Relaxed point defects in Be2Si2SbAs3 (P1)

Each is one defect in a periodic cell, named by the atoms that it adds and removes. Nearby atoms may have rearranged, and its site needn't be the most stable one. Unless it was free, the lattice is the bulk crystal's, which may come from another functional.

One interstitial H atom (As18Be12HSb6Si12, charge +1), loosely relaxed in r2SCAN:
49
Lattice="8.1706 6.0985 0.0023 8.1965 -6.0923 -0.0014 -0.001 4.9018 -9.7388" pbc="T T T"
H 6.757 5.109 -9.3
As 4.231 3.112 -9.105
As 9.671 3.127 -9.138
As 6.928 9.222 -9.128
Si 5.675 1.347 -8.449
Si 11.102 1.361 -8.441
Si 8.437 7.535 -8.438
Sb 9.562 -0.579 -7.843
Sb 12.285 5.522 -7.839
Sb 6.971 5.584 -7.63
Si 2.955 3.63 -7.173
Si 13.851 3.614 -7.187
Si 8.462 3.543 -7.141
As 6.956 1.836 -6.516
As 12.39 1.876 -6.525
As 9.702 7.973 -6.5
Be 8.144 0.016 -5.975
Be 5.303 6.135 -5.951
Be 10.865 6.13 -5.98
As 7.057 -1.836 -5.371
As 4.308 4.261 -5.336
As 9.799 4.277 -5.329
Be 0.238 2.577 -4.776
Be 5.695 2.573 -4.779
Be 11.145 2.57 -4.762
Sb 4.219 0.71 -4.251
Sb 6.95 6.792 -4.26
Sb 9.678 0.699 -4.247
Si 5.63 -1.303 -3.555
Si 11.103 -1.288 -3.499
Si 8.376 4.802 -3.502
As 9.597 -3.016 -2.891
As 6.855 3.087 -2.904
As 12.308 3.078 -2.893
Si 2.769 1.257 -2.225
Si 8.223 1.275 -2.234
Si 13.673 1.261 -2.235
As 6.934 -0.672 -1.683
As 12.391 -0.653 -1.613
As 9.652 5.443 -1.605
Be 8.296 -2.423 -1.117
Be 5.57 3.687 -1.116
Be 11.019 3.689 -1.105
As 7.033 -4.229 -0.533
As 4.283 1.897 -0.513
As 9.744 1.867 -0.513
Be 5.372 -0.037 -0.14
Be 10.938 -0.002 -0.014
Be 8.189 6.091 -0.022

One interstitial H atom (As18Be12HSb6Si12, charge -1), loosely relaxed in r2SCAN:
49
Lattice="8.1706 6.0985 0.0023 8.1965 -6.0923 -0.0014 -0.001 4.9018 -9.7388" pbc="T T T"
Be 5.464 4.932 -9.685
As 4.183 3.143 -9.11
As 9.63 3.14 -9.092
As 6.822 9.287 -9.129
H 9.504 8.978 -8.9
Si 8.61 7.822 -8.529
Si 5.616 1.394 -8.425
Si 11.067 1.379 -8.415
Sb 6.911 5.695 -7.873
Sb 9.526 -0.564 -7.832
Sb 12.224 5.556 -7.827
Si 13.788 3.641 -7.175
Si 8.32 3.688 -7.178
Si 2.9 3.612 -7.146
As 6.92 1.889 -6.511
As 12.367 1.872 -6.496
As 9.653 7.966 -6.402
Be 8.103 0.056 -5.991
Be 5.413 6.154 -6.013
Be 10.824 6.14 -5.937
As 7.016 -1.797 -5.36
As 4.314 4.318 -5.362
As 9.72 4.293 -5.344
Be 5.653 2.604 -4.766
Be 11.088 2.594 -4.769
Be 8.388 -3.487 -4.728
Sb 9.632 0.712 -4.26
Sb 4.195 0.718 -4.22
Sb 6.896 6.826 -4.224
Si 5.631 -1.268 -3.5
Si 11.089 -1.261 -3.52
Si 8.331 4.832 -3.494
As 9.569 -2.972 -2.87
As 6.823 3.098 -2.883
As 12.279 3.115 -2.903
Si 2.727 1.282 -2.203
Si 8.199 1.265 -2.224
Si 13.638 1.29 -2.208
As 6.889 -0.626 -1.591
As 12.353 -0.637 -1.616
As 9.599 5.463 -1.594
Be 8.271 -2.366 -1.089
Be 5.505 3.695 -1.105
Be 10.987 3.688 -1.106
As 9.753 1.833 -0.58
As 6.982 -4.166 -0.508
As 4.242 1.887 -0.488
Be 10.896 -0.014 -0.025
Be 16.307 0.044 -0.009

One interstitial H atom (As18Be12HSb6Si12, atomic moments summing to 0.4 μB), loosely relaxed in r2SCAN:
49
Lattice="8.1706 6.0985 0.0023 8.1965 -6.0923 -0.0014 -0.001 4.9018 -9.7388" pbc="T T T"
H 6.695 5.141 -9.316
As 6.93 9.213 -9.158
As 4.24 3.12 -9.116
As 9.658 3.124 -9.133
Si 11.113 1.368 -8.455
Si 5.685 1.36 -8.431
Si 8.411 7.507 -8.427
Sb 9.576 -0.578 -7.849
Sb 12.291 5.521 -7.844
Sb 6.99 5.617 -7.501
Si 2.97 3.626 -7.177
Si 13.862 3.599 -7.22
Si 8.448 3.571 -7.134
As 6.964 1.847 -6.492
As 12.379 1.883 -6.528
As 9.7 7.965 -6.51
Be 8.15 0.015 -5.983
Be 10.862 6.124 -5.984
Be 5.278 6.155 -5.909
As 7.057 -1.845 -5.407
As 4.305 4.264 -5.332
As 9.814 4.263 -5.325
Be 0.239 2.575 -4.789
Be 5.694 2.576 -4.77
Be 11.156 2.562 -4.75
Sb 4.224 0.697 -4.253
Sb 6.932 6.808 -4.271
Sb 9.681 0.691 -4.246
Si 5.659 -1.316 -3.578
Si 11.106 -1.294 -3.49
Si 8.371 4.815 -3.52
As 9.586 -3.017 -2.896
As 6.86 3.086 -2.907
As 12.32 3.078 -2.893
Si 2.772 1.251 -2.232
Si 8.215 1.261 -2.234
Si 13.691 1.273 -2.205
As 6.92 -0.684 -1.699
As 12.391 -0.645 -1.602
As 9.653 5.438 -1.613
Be 8.288 -2.422 -1.117
Be 5.567 3.68 -1.13
Be 11.028 3.686 -1.112
As 7.033 -4.225 -0.501
As 4.287 1.881 -0.528
As 9.735 1.867 -0.513
Be 5.391 -0.04 -0.17
Be 10.924 -0.004 -0.01
Be 8.191 6.089 -0.022
